Relaxed structures: P41212 TeO2(110) on R-3m Bi2Te2Se(0001)

2 cells of TeO2(110) on 6 of Bi2Te2Se(0001), with [001] along [10-10]; the film is strained by −1.9% and −4.4% in the plane and −0.5% along its normal. The learned potential PET-MAD placed the film on the substrate, for up to three pairs of terminations. DFT then relaxed up to 6 Å on each side of the interface, with the rest of the substrate held and the rest of the film rigid, and the same atoms of each slab alone.

The interface (36 Bi, 96 O, 18 Se and 84 Te atoms), relaxed in r2SCAN+rVV10:
234
Lattice="0 7.4588 0 -12.9189 0 0 0 0 64.8" pbc="T T F"
Te -12.911 0.005 6.593
Te -8.604 0.005 6.593
Te -4.298 0.005 6.593
Te -10.757 3.734 6.593
Te -6.451 3.734 6.593
Te -2.145 3.734 6.593
Bi -10.759 1.248 8.348
Bi -6.453 1.248 8.348
Bi -2.147 1.248 8.348
Bi -12.913 4.977 8.348
Bi -8.606 4.977 8.348
Bi -4.3 4.977 8.348
Se -12.914 2.49 10.199
Se -8.608 2.49 10.199
Se -4.302 2.49 10.199
Se -10.761 6.219 10.199
Se -6.455 6.219 10.199
Se -2.148 6.219 10.199
Bi -8.613 0 12.035
Bi -4.306 0 12.035
Bi 0 0 12.035
Bi -10.766 3.729 12.035
Bi -6.46 3.729 12.035
Bi -2.153 3.729 12.035
Te -10.766 1.243 13.794
Te -6.46 1.243 13.794
Te -2.153 1.243 13.794
Te -8.613 4.973 13.794
Te -4.306 4.973 13.794
Te 0 4.973 13.794
Te -8.613 2.486 16.898
Te -4.306 2.486 16.898
Te 0 2.486 16.898
Te -10.766 6.216 16.898
Te -6.46 6.216 16.898
Te -2.153 6.216 16.898
Bi -8.613 0 18.657
Bi -4.306 0 18.657
Bi 0 0 18.657
Bi -10.766 3.729 18.657
Bi -6.46 3.729 18.657
Bi -2.153 3.729 18.657
Se -10.766 1.243 20.503
Se -6.46 1.243 20.503
Se -2.153 1.243 20.503
Se -8.613 4.973 20.503
Se -4.306 4.973 20.503
Se 0 4.973 20.503
Bi -8.613 2.486 22.35
Bi -4.306 2.486 22.35
Bi 0 2.486 22.35
Bi -10.766 6.216 22.35
Bi -6.46 6.216 22.35
Bi -2.153 6.216 22.35
Te -8.613 0 24.109
Te -4.306 0 24.109
Te 0 0 24.109
Te -10.766 3.729 24.109
Te -6.46 3.729 24.109
Te -2.153 3.729 24.109
Te -10.766 1.243 27.213
Te -6.46 1.243 27.213
Te -2.153 1.243 27.213
Te -8.613 4.973 27.213
Te -4.306 4.973 27.213
Te 0 4.973 27.213
Bi -8.613 2.486 28.972
Bi -4.306 2.486 28.972
Bi 0 2.486 28.972
Bi -10.766 6.216 28.972
Bi -6.46 6.216 28.972
Bi -2.153 6.216 28.972
Se -8.592 0.002 30.821
Se -0.018 0.016 30.79
Se -10.764 3.733 30.804
Se -6.445 3.719 30.822
Se -2.168 3.725 30.815
Se -4.305 7.454 30.831
Bi -10.786 1.219 32.609
Bi -8.602 4.979 32.644
Bi -0.021 4.978 32.646
Bi -6.435 1.218 32.687
Bi -2.156 1.247 32.685
Bi -4.293 4.998 32.709
Te -8.646 2.46 34.339
Te -12.893 2.517 34.367
Te -4.292 2.497 34.441
Te -10.768 6.19 34.381
Te -6.474 6.197 34.454
Te -2.134 6.219 34.462
O -6.63 1.61 37.166
O -0.204 1.17 37.305
Te -11.107 0.596 37.757
Te -4.774 0.645 37.763
Te -1.718 2.128 37.782
Te -8.188 2.354 37.847
O -2.69 0.523 37.957
O -9.017 0.663 37.97
O -11.065 2.094 38.876
O -4.539 2.152 38.856
O -11.476 6.641 38.884
O -5.269 6.801 38.972
O -1.243 2.508 39.576
O -1.982 5.409 39.638
O -7.628 2.529 39.652
O -8.45 5.382 39.666
O -12.421 4.477 40.3
O -5.979 4.506 40.349
O -9.952 3.545 40.775
O -3.501 3.591 40.802
Te -1.5 4.118 40.824
Te -7.961 4.12 40.886
Te -11.221 5.813 40.88
Te -4.795 5.854 40.923
Te -11.181 2.149 41.011
Te -4.713 2.175 40.995
Te -7.96 0.139 41.066
Te -1.504 0.13 41.053
O -10.009 0.674 41.099
O -3.553 0.693 41.105
O -12.471 7.135 41.445
O -6.026 7.156 41.564
O -7.72 1.548 42.315
O -1.232 1.523 42.314
O -8.45 6.218 42.296
O -1.977 6.201 42.281
O -11.598 5.168 42.911
O -5.127 5.183 42.918
O -10.806 2.374 43.061
O -4.358 2.381 43.053
O -6.742 3.373 43.915
O -0.282 3.373 43.915
O -9.214 4.335 43.925
O -2.754 4.335 43.925
Te -11.208 3.846 44.213
Te -4.748 3.846 44.213
Te -7.975 1.989 44.329
Te -1.516 1.989 44.329
Te -7.977 5.715 44.335
Te -1.517 5.715 44.335
Te -11.204 0.121 44.459
Te -4.745 0.121 44.459
O -6.737 0.609 44.736
O -0.278 0.609 44.736
O -9.214 7.094 44.753
O -2.754 7.094 44.753
O -10.777 1.515 45.67
O -4.318 1.515 45.67
O -11.639 6.193 45.673
O -5.18 6.193 45.673
O -7.551 2.463 46.352
O -1.091 2.463 46.352
O -8.391 5.239 46.356
O -1.931 5.239 46.356
O -9.972 3.373 47.274
O -3.512 3.373 47.274
O -12.443 4.335 47.284
O -5.984 4.335 47.284
Te -7.978 3.846 47.572
Te -1.518 3.846 47.572
Te -11.205 1.989 47.688
Te -4.745 1.989 47.688
Te -11.206 5.715 47.694
Te -4.747 5.715 47.694
Te -7.974 0.121 47.818
Te -1.515 0.121 47.818
O -9.967 0.609 48.095
O -3.507 0.609 48.095
O -12.444 7.094 48.112
O -5.984 7.094 48.112
O -7.548 1.515 49.029
O -1.088 1.515 49.029
O -8.41 6.193 49.032
O -1.95 6.193 49.032
O -10.78 2.463 49.711
O -4.321 2.463 49.711
O -11.621 5.239 49.715
O -5.161 5.239 49.715
O -6.742 3.373 50.633
O -0.282 3.373 50.633
O -9.214 4.335 50.643
O -2.754 4.335 50.643
Te -11.208 3.846 50.931
Te -4.748 3.846 50.931
Te -7.975 1.989 51.047
Te -1.516 1.989 51.047
Te -7.977 5.715 51.053
Te -1.517 5.715 51.053
Te -11.204 0.121 51.177
Te -4.745 0.121 51.177
O -6.737 0.609 51.454
O -0.278 0.609 51.454
O -9.214 7.094 51.471
O -2.754 7.094 51.471
O -11.608 6.109 52.337
O -5.149 6.109 52.337
O -10.808 1.447 52.475
O -4.348 1.447 52.475
O -7.482 2.479 53.081
O -1.023 2.479 53.081
O -8.234 5.266 53.066
O -1.774 5.266 53.066
O -9.914 3.408 53.828
O -3.455 3.408 53.828
Te -7.983 3.854 54.333
Te -1.523 3.854 54.333
O -12.387 4.408 54.286
O -5.928 4.408 54.286
Te -11.213 5.89 54.402
Te -4.753 5.89 54.402
Te -7.974 0.384 54.525
Te -1.514 0.384 54.525
Te -11.164 2.113 54.487
Te -4.705 2.113 54.487
O -12.43 7.306 54.632
O -5.971 7.306 54.632
O -9.957 0.764 55.054
O -3.497 0.764 55.054
O -7.48 1.717 55.686
O -1.021 1.717 55.686
O -8.295 6.276 55.811
O -1.836 6.276 55.811
O -10.702 3.033 56.426
O -4.243 3.033 56.426
O -11.36 5.858 56.54
O -4.9 5.858 56.54
O -6.881 4.289 57.374
O -0.422 4.289 57.374
Te -11.224 4.336 57.642
Te -4.765 4.336 57.642
Te -7.766 5.947 57.611
Te -1.306 5.947 57.611
O -9.323 5.128 58.238
O -2.864 5.128 58.238

The strained slab of P41212 TeO2(110) alone (96 O and 48 Te atoms), relaxed in r2SCAN+rVV10:
144
Lattice="0 7.4588 0 -12.9189 0 0 0 0 34.56" pbc="T T F"
O -6.606 1.466 6.768
O -0.147 1.466 6.768
Te -11.155 0.65 7.34
Te -4.696 0.651 7.341
Te -8.162 2.271 7.367
Te -1.702 2.272 7.367
O -9.051 0.625 7.556
O -2.592 0.626 7.557
O -11.017 2.149 8.453
O -4.557 2.15 8.453
O -11.613 6.767 8.519
O -5.154 6.768 8.519
O -7.662 2.573 9.169
O -1.203 2.573 9.168
O -8.445 5.447 9.25
O -1.985 5.447 9.249
O -12.427 4.529 9.912
O -5.968 4.529 9.912
O -9.953 3.603 10.374
O -3.494 3.603 10.374
Te -7.956 4.152 10.432
Te -1.497 4.152 10.432
Te -11.235 5.869 10.493
Te -4.775 5.869 10.493
Te -7.955 0.167 10.647
Te -1.496 0.167 10.647
Te -11.169 2.192 10.585
Te -4.709 2.192 10.585
O -10.005 0.713 10.695
O -3.546 0.713 10.696
O -12.474 7.178 11.103
O -6.014 7.178 11.103
O -7.701 1.571 11.902
O -1.242 1.57 11.902
O -8.437 6.243 11.878
O -1.978 6.242 11.878
O -11.584 5.211 12.502
O -5.125 5.211 12.502
O -10.807 2.411 12.643
O -4.347 2.411 12.643
O -6.734 3.407 13.502
O -0.275 3.407 13.502
O -9.206 4.369 13.511
O -2.746 4.369 13.511
Te -11.2 3.88 13.8
Te -4.74 3.88 13.8
Te -7.967 2.023 13.915
Te -1.508 2.023 13.915
Te -7.969 5.748 13.921
Te -1.509 5.748 13.921
Te -11.196 0.155 14.045
Te -4.737 0.155 14.045
O -6.729 0.643 14.322
O -0.27 0.643 14.322
O -9.206 7.128 14.339
O -2.747 7.128 14.339
O -10.769 1.548 15.257
O -4.31 1.548 15.257
O -11.632 6.227 15.26
O -5.172 6.227 15.26
O -7.543 2.497 15.938
O -1.083 2.497 15.938
O -8.383 5.272 15.942
O -1.924 5.272 15.942
O -9.964 3.407 16.861
O -3.504 3.407 16.861
O -12.436 4.369 16.87
O -5.976 4.369 16.87
Te -7.97 3.88 17.159
Te -1.511 3.88 17.159
Te -11.197 2.023 17.274
Te -4.737 2.023 17.274
Te -11.199 5.748 17.28
Te -4.739 5.748 17.28
Te -7.967 0.155 17.404
Te -1.507 0.155 17.404
O -9.959 0.643 17.681
O -3.5 0.643 17.681
O -12.436 7.128 17.698
O -5.976 7.128 17.698
O -7.54 1.548 18.616
O -1.08 1.548 18.616
O -8.402 6.227 18.619
O -1.942 6.227 18.619
O -10.773 2.497 19.297
O -4.313 2.497 19.297
O -11.613 5.272 19.301
O -5.153 5.272 19.301
O -6.734 3.407 20.22
O -0.275 3.407 20.22
O -9.206 4.369 20.229
O -2.746 4.369 20.229
Te -11.2 3.88 20.517
Te -4.74 3.88 20.517
Te -7.967 2.023 20.633
Te -1.508 2.023 20.633
Te -7.969 5.748 20.639
Te -1.509 5.748 20.639
Te -11.196 0.155 20.763
Te -4.737 0.155 20.763
O -6.729 0.643 21.04
O -0.27 0.643 21.04
O -9.206 7.128 21.057
O -2.747 7.128 21.057
O -11.601 6.142 21.923
O -5.141 6.142 21.923
O -10.8 1.481 22.061
O -4.341 1.481 22.061
O -7.474 2.513 22.667
O -1.015 2.513 22.667
O -8.226 5.299 22.652
O -1.767 5.299 22.652
O -9.907 3.441 23.415
O -3.447 3.441 23.415
Te -7.975 3.887 23.919
Te -1.516 3.887 23.919
O -12.38 4.442 23.872
O -5.92 4.442 23.872
Te -11.205 5.923 23.988
Te -4.745 5.923 23.988
Te -7.966 0.418 24.111
Te -1.506 0.418 24.111
Te -11.156 2.146 24.073
Te -4.697 2.146 24.073
O -12.423 7.339 24.218
O -5.963 7.339 24.218
O -9.949 0.798 24.64
O -3.489 0.798 24.64
O -7.473 1.751 25.272
O -1.013 1.751 25.272
O -8.287 6.31 25.398
O -1.828 6.31 25.398
O -10.694 3.067 26.012
O -4.235 3.067 26.012
O -11.352 5.891 26.126
O -4.892 5.891 26.126
O -6.874 4.323 26.96
O -0.414 4.323 26.96
Te -11.217 4.37 27.228
Te -4.757 4.37 27.228
Te -7.758 5.98 27.198
Te -1.298 5.98 27.198
O -9.315 5.161 27.825
O -2.856 5.161 27.825

The interface (36 Bi, 96 O, 18 Se and 84 Te atoms), relaxed in r2SCAN+rVV10:
234
Lattice="0 7.4588 0 -12.9189 0 0 0 0 64.8" pbc="T T F"
Te -12.911 0.005 6.5
Te -8.604 0.005 6.5
Te -4.298 0.005 6.5
Te -10.757 3.734 6.5
Te -6.451 3.734 6.5
Te -2.145 3.734 6.5
Bi -10.759 1.248 8.255
Bi -6.453 1.248 8.255
Bi -2.147 1.248 8.255
Bi -12.913 4.977 8.255
Bi -8.606 4.977 8.255
Bi -4.3 4.977 8.255
Se -12.914 2.49 10.106
Se -8.608 2.49 10.106
Se -4.302 2.49 10.106
Se -10.761 6.219 10.106
Se -6.455 6.219 10.106
Se -2.148 6.219 10.106
Bi -8.613 0 11.943
Bi -4.306 0 11.943
Bi 0 0 11.943
Bi -10.766 3.729 11.943
Bi -6.46 3.729 11.943
Bi -2.153 3.729 11.943
Te -10.766 1.243 13.701
Te -6.46 1.243 13.701
Te -2.153 1.243 13.701
Te -8.613 4.973 13.701
Te -4.306 4.973 13.701
Te 0 4.973 13.701
Te -8.613 2.486 16.806
Te -4.306 2.486 16.806
Te 0 2.486 16.806
Te -10.766 6.216 16.806
Te -6.46 6.216 16.806
Te -2.153 6.216 16.806
Bi -8.613 0 18.564
Bi -4.306 0 18.564
Bi 0 0 18.564
Bi -10.766 3.729 18.564
Bi -6.46 3.729 18.564
Bi -2.153 3.729 18.564
Se -10.766 1.243 20.411
Se -6.46 1.243 20.411
Se -2.153 1.243 20.411
Se -8.613 4.973 20.411
Se -4.306 4.973 20.411
Se 0 4.973 20.411
Bi -8.613 2.486 22.257
Bi -4.306 2.486 22.257
Bi 0 2.486 22.257
Bi -10.766 6.216 22.257
Bi -6.46 6.216 22.257
Bi -2.153 6.216 22.257
Te -8.613 0 24.016
Te -4.306 0 24.016
Te 0 0 24.016
Te -10.766 3.729 24.016
Te -6.46 3.729 24.016
Te -2.153 3.729 24.016
Te -10.766 1.243 27.121
Te -6.46 1.243 27.121
Te -2.153 1.243 27.121
Te -8.613 4.973 27.121
Te -4.306 4.973 27.121
Te 0 4.973 27.121
Bi -8.613 2.486 28.879
Bi -4.306 2.486 28.879
Bi 0 2.486 28.879
Bi -10.766 6.216 28.879
Bi -6.46 6.216 28.879
Bi -2.153 6.216 28.879
Se -8.603 0 30.735
Se -4.314 0.015 30.727
Se -0.008 0.001 30.722
Se -10.739 3.702 30.706
Se -6.45 3.708 30.743
Se -2.187 3.712 30.701
Bi -8.598 4.877 32.55
Bi -0.048 4.935 32.533
Bi -10.773 1.227 32.56
Bi -6.445 1.237 32.593
Bi -2.174 1.26 32.592
Bi -4.307 4.928 32.604
Te -10.802 6.142 34.216
Te -8.632 2.43 34.346
Te -0.003 2.469 34.34
Te -6.475 6.179 34.321
Te -2.119 6.223 34.29
Te -4.298 2.488 34.381
O -3.531 0.331 36.574
O -9.445 0.352 36.866
Te -10.924 7.056 37.546
Te -8.409 4.647 37.603
Te -2.013 4.622 37.593
Te -4.747 6.924 37.575
O -3.896 5.146 37.693
O -10.277 5.198 37.745
O -1.229 5.941 38.61
O -8.463 3.173 38.716
O -7.592 5.88 38.705
O -2.019 3.187 38.766
O -10.646 7.234 39.435
O -4.153 7.296 39.359
O -11.529 2.569 39.512
O -5.081 2.604 39.544
O -6.694 0.466 40.121
O -0.249 0.485 40.112
Te -11.257 1.197 40.688
Te -4.786 1.199 40.676
O -9.206 1.445 40.662
O -2.741 1.451 40.687
Te -8.012 2.882 40.793
Te -1.55 2.897 40.807
Te -7.897 6.644 40.783
Te -1.454 6.668 40.766
Te -11.195 4.764 40.887
Te -4.736 4.759 40.902
O -9.188 4.307 41.15
O -2.733 4.311 41.18
O -6.729 5.202 41.231
O -0.279 5.218 41.16
O -11.533 3.382 42.143
O -10.801 6.161 42.131
O -4.334 6.166 42.135
O -5.067 3.372 42.151
O -7.466 7.205 42.733
O -1.014 7.21 42.716
O -8.23 2.549 42.885
O -1.772 2.557 42.901
O -9.869 0.6 43.742
O -3.409 0.6 43.742
O -12.341 1.562 43.751
O -5.881 1.562 43.751
Te -7.875 1.073 44.04
Te -1.416 1.073 44.04
Te -11.104 2.942 44.161
Te -4.644 2.942 44.161
Te -11.102 6.675 44.155
Te -4.642 6.675 44.155
Te -7.872 4.807 44.285
Te -1.412 4.807 44.285
O -12.341 4.321 44.58
O -5.881 4.321 44.58
O -9.864 5.295 44.562
O -3.405 5.295 44.562
O -8.307 3.42 45.5
O -1.847 3.42 45.5
O -7.445 6.201 45.497
O -0.985 6.201 45.497
O -11.518 2.466 46.182
O -5.058 2.466 46.182
O -10.678 7.149 46.178
O -4.218 7.149 46.178
O -6.639 0.6 47.101
O -0.18 0.6 47.101
O -9.111 1.562 47.11
O -2.651 1.562 47.11
Te -11.105 1.073 47.399
Te -4.646 1.073 47.399
Te -7.874 2.942 47.52
Te -1.414 2.942 47.52
Te -7.872 6.675 47.514
Te -1.413 6.675 47.514
Te -11.101 4.807 47.644
Te -4.642 4.807 47.644
O -9.111 4.321 47.938
O -2.651 4.321 47.938
O -6.634 5.295 47.922
O -0.175 5.295 47.922
O -11.537 3.42 48.859
O -5.077 3.42 48.859
O -10.674 6.201 48.856
O -4.215 6.201 48.856
O -8.288 2.466 49.541
O -1.829 2.466 49.541
O -7.448 7.149 49.538
O -0.988 7.149 49.538
O -9.869 0.6 50.46
O -3.409 0.6 50.46
O -12.341 1.562 50.469
O -5.881 1.562 50.469
Te -7.875 1.073 50.758
Te -1.416 1.073 50.758
Te -11.104 2.942 50.879
Te -4.644 2.942 50.879
Te -11.102 6.675 50.873
Te -4.642 6.675 50.873
Te -7.872 4.807 51.003
Te -1.412 4.807 51.003
O -12.341 4.321 51.297
O -5.881 4.321 51.297
O -9.864 5.295 51.281
O -3.405 5.295 51.281
O -7.507 6.281 52.157
O -1.047 6.281 52.157
O -8.29 3.473 52.303
O -1.831 3.473 52.303
O -11.411 2.417 52.892
O -4.952 2.417 52.892
O -10.663 7.091 52.889
O -4.203 7.091 52.889
O -8.995 1.473 53.812
O -2.535 1.473 53.812
O -6.541 0.572 53.88
O -0.082 0.572 53.88
Te -10.994 1.023 54.153
Te -4.534 1.023 54.153
Te -7.809 2.916 54.261
Te -1.35 2.916 54.261
Te -7.731 6.611 54.267
Te -1.272 6.611 54.267
Te -10.928 4.915 54.359
Te -4.468 4.915 54.359
O -6.519 5.176 54.387
O -0.06 5.176 54.387
O -9.012 4.214 54.911
O -2.553 4.214 54.911
O -10.629 6.334 55.492
O -4.169 6.334 55.492
O -11.536 3.536 55.677
O -5.077 3.536 55.677
O -8.091 2.186 56.336
O -1.631 2.186 56.336
O -7.257 6.907 56.334
O -0.798 6.907 56.334
O -11.849 1.397 57.291
O -5.39 1.397 57.291
Te -7.286 0.938 57.448
Te -0.827 0.938 57.448
Te -11.202 3.263 57.557
Te -4.742 3.263 57.557
O -12.679 3.915 58.352
O -6.22 3.915 58.352

The strained slab of P41212 TeO2(110) alone (96 O and 48 Te atoms), relaxed in r2SCAN+rVV10:
144
Lattice="0 7.4588 0 -12.9189 0 0 0 0 35.84" pbc="T T F"
O -9.585 0.054 7.042
O -3.126 0.052 7.042
Te -11.005 6.861 7.909
Te -4.546 6.86 7.909
Te -8.416 4.596 8.01
Te -1.957 4.595 8.01
O -10.308 5.042 8.212
O -3.849 5.041 8.212
O -8.396 3.114 9.112
O -1.936 3.113 9.112
O -1.148 5.85 9.089
O -7.607 5.85 9.089
O -10.619 7.235 9.747
O -4.16 7.235 9.747
O -11.531 2.555 9.938
O -5.07 2.555 9.938
O -6.687 0.424 10.532
O -0.228 0.424 10.532
Te -11.234 1.145 11.061
Te -4.774 1.145 11.061
O -9.187 1.4 11.054
O -2.727 1.4 11.054
Te -7.99 2.834 11.196
Te -1.531 2.835 11.196
Te -7.891 6.6 11.185
Te -1.432 6.6 11.185
Te -11.188 4.711 11.301
Te -4.728 4.711 11.301
O -9.179 4.254 11.526
O -2.718 4.255 11.526
O -6.724 5.158 11.63
O -0.266 5.158 11.63
O -10.774 6.11 12.54
O -4.314 6.111 12.54
O -11.507 3.323 12.553
O -5.047 3.323 12.553
O -7.457 7.156 13.137
O -0.998 7.156 13.137
O -8.222 2.502 13.288
O -1.762 2.502 13.288
O -9.856 0.553 14.146
O -3.397 0.553 14.146
O -12.328 1.515 14.155
O -5.868 1.515 14.155
Te -7.862 1.026 14.444
Te -1.403 1.026 14.444
Te -11.091 2.895 14.565
Te -4.631 2.895 14.565
Te -11.089 6.628 14.559
Te -4.63 6.628 14.559
Te -7.859 4.76 14.689
Te -1.399 4.76 14.689
O -12.328 4.274 14.983
O -5.868 4.274 14.983
O -9.851 5.248 14.966
O -3.392 5.248 14.966
O -8.294 3.373 15.904
O -1.834 3.373 15.904
O -7.432 6.153 15.901
O -0.972 6.153 15.901
O -11.505 2.418 16.586
O -5.045 2.418 16.586
O -10.665 7.101 16.582
O -4.205 7.101 16.582
O -6.626 0.553 17.505
O -0.167 0.553 17.505
O -9.098 1.515 17.514
O -2.638 1.515 17.514
Te -11.092 1.026 17.802
Te -4.633 1.026 17.802
Te -7.861 2.895 17.924
Te -1.401 2.895 17.924
Te -7.859 6.628 17.918
Te -1.4 6.628 17.918
Te -11.088 4.76 18.048
Te -4.629 4.76 18.048
O -9.098 4.274 18.342
O -2.639 4.274 18.342
O -6.621 5.248 18.325
O -0.162 5.248 18.325
O -11.524 3.373 19.263
O -5.064 3.373 19.263
O -10.662 6.153 19.26
O -4.202 6.153 19.26
O -8.275 2.418 19.945
O -1.816 2.418 19.945
O -7.435 7.101 19.941
O -0.975 7.101 19.941
O -9.856 0.553 20.864
O -3.397 0.553 20.864
O -12.328 1.515 20.873
O -5.868 1.515 20.873
Te -7.862 1.026 21.162
Te -1.403 1.026 21.162
Te -11.091 2.895 21.283
Te -4.631 2.895 21.283
Te -11.089 6.628 21.277
Te -4.63 6.628 21.277
Te -7.859 4.76 21.407
Te -1.399 4.76 21.407
O -12.328 4.274 21.701
O -5.868 4.274 21.701
O -9.851 5.248 21.684
O -3.392 5.248 21.684
O -7.494 6.234 22.561
O -1.034 6.234 22.561
O -8.277 3.425 22.707
O -1.818 3.425 22.707
O -11.398 2.37 23.296
O -4.939 2.37 23.296
O -10.65 7.044 23.293
O -4.19 7.044 23.293
O -8.982 1.426 24.216
O -2.522 1.426 24.216
O -6.528 0.525 24.284
O -0.069 0.525 24.284
Te -10.981 0.976 24.556
Te -4.521 0.976 24.556
Te -7.796 2.869 24.665
Te -1.337 2.869 24.665
Te -7.719 6.563 24.671
Te -1.259 6.563 24.671
Te -10.915 4.868 24.763
Te -4.455 4.868 24.763
O -6.507 5.129 24.791
O -0.047 5.129 24.791
O -8.999 4.167 25.315
O -2.54 4.167 25.315
O -10.616 6.287 25.896
O -4.157 6.287 25.896
O -11.523 3.489 26.081
O -5.064 3.489 26.081
O -8.078 2.139 26.74
O -1.618 2.139 26.74
O -7.244 6.86 26.738
O -0.785 6.86 26.738
O -11.836 1.35 27.695
O -5.377 1.35 27.695
Te -7.273 0.891 27.852
Te -0.814 0.891 27.852
Te -11.189 3.216 27.961
Te -4.729 3.216 27.961
O -12.666 3.868 28.756
O -6.207 3.868 28.756
